Relaxed point defects in CaHf4Se8 (R-3m)

Each is one defect in a periodic cell, named by the atoms that it adds and removes. Nearby atoms may have rearranged, and its site needn't be the most stable one. Unless it was free, the lattice is the bulk crystal's, which may come from another functional.

One Hf vacancy (Ca4Hf15Se32), relaxed in r2SCAN+rVV10:
51
Lattice="-7.4799 -4.3185 6.8046 0 8.6371 6.8046 -7.4799 4.3185 -6.8046" pbc="T T T"
Se -9.386 3.218 -4.998
Se -5.574 3.218 -4.998
Se -7.48 6.519 -4.998
Hf -3.74 2.159 -3.402
Se -7.48 4.319 -1.85
Ca -7.48 0 0
Ca 0 0 0
Ca -3.74 6.478 0
Se -9.389 -1.09 1.839
Se -5.57 -1.09 1.839
Se -11.223 2.158 1.829
Se -7.48 2.186 1.834
Se -3.737 2.158 1.829
Se -13.118 5.369 1.839
Se -9.327 5.385 1.834
Se -5.633 5.385 1.834
Se -1.842 5.369 1.839
Se -7.48 8.64 1.829
Se -11.209 8.676 1.839
Se -3.751 8.676 1.839
Hf -7.48 -2.151 3.403
Hf -3.74 -2.159 3.402
Hf -13.083 1.084 3.401
Hf -1.877 1.084 3.401
Hf -9.29 1.183 3.402
Hf -5.669 1.183 3.402
Hf -11.101 4.319 3.402
Hf -3.859 4.319 3.402
Hf 0 4.319 3.402
Hf -9.29 7.454 3.402
Hf -5.669 7.454 3.402
Hf -13.083 7.553 3.403
Hf -1.877 7.553 3.403
Hf -7.48 10.788 3.401
Se -11.209 -0.039 4.965
Se -7.48 -0.003 4.976
Se -3.751 -0.039 4.965
Se -13.118 3.268 4.965
Se -9.327 3.252 4.971
Se -5.633 3.252 4.971
Se -1.842 3.268 4.965
Se -11.223 6.479 4.976
Se -7.48 6.451 4.971
Se -3.737 6.479 4.976
Se -9.389 9.727 4.965
Se -5.57 9.727 4.965
Ca -3.74 2.159 6.805
Se -7.48 4.319 8.655
Se -7.48 2.118 11.803
Se -9.386 5.419 11.803
Se -5.574 5.419 11.803

One Se vacancy (Ca4Hf16Se31), relaxed in r2SCAN+rVV10:
51
Lattice="-7.4799 -4.3185 6.8046 0 8.6371 6.8046 -7.4799 4.3185 -6.8046" pbc="T T T"
Se -9.315 3.259 -4.89
Se -5.645 3.259 -4.89
Se -7.48 6.438 -4.89
Se -11.051 2.257 1.641
Se -3.908 2.257 1.641
Se -7.48 8.442 1.641
Se -7.48 2.22 1.68
Se -9.297 5.368 1.68
Se -5.663 5.368 1.68
Se -9.379 -1.095 1.781
Se -5.581 -1.095 1.781
Se -13.118 5.381 1.781
Se -1.842 5.381 1.781
Se -11.219 8.67 1.781
Se -3.741 8.67 1.781
Hf -12.747 1.278 3.167
Hf -2.213 1.278 3.167
Hf -7.48 10.401 3.167
Hf -7.48 4.319 3.327
Hf -7.48 -2.144 3.393
Hf -9.235 1.133 3.361
Hf -5.725 1.133 3.361
Hf -11.116 4.391 3.361
Hf -3.844 4.391 3.361
Hf -9.361 7.431 3.361
Hf -5.599 7.431 3.361
Hf -13.077 7.55 3.393
Hf -1.883 7.55 3.393
Se -11.241 -0.004 4.904
Se -3.718 -0.004 4.904
Se -13.104 3.222 4.904
Se -1.856 3.222 4.904
Se -9.343 9.738 4.904
Se -5.617 9.738 4.904
Se -7.48 -0.003 4.99
Se -9.286 3.276 4.962
Se -5.673 3.276 4.962
Se -7.48 6.404 4.962
Se -11.222 6.479 4.99
Se -3.738 6.479 4.99
Ca -11.185 2.179 6.757
Ca -3.774 2.179 6.757
Ca -7.48 8.597 6.757
Se -7.48 4.319 8.642
Hf -7.48 0.067 10.175
Hf -11.162 6.444 10.175
Hf -3.798 6.444 10.175
Se -7.48 2.11 11.806
Se -9.392 5.423 11.806
Se -5.568 5.423 11.806
Ca -7.48 4.319 13.568
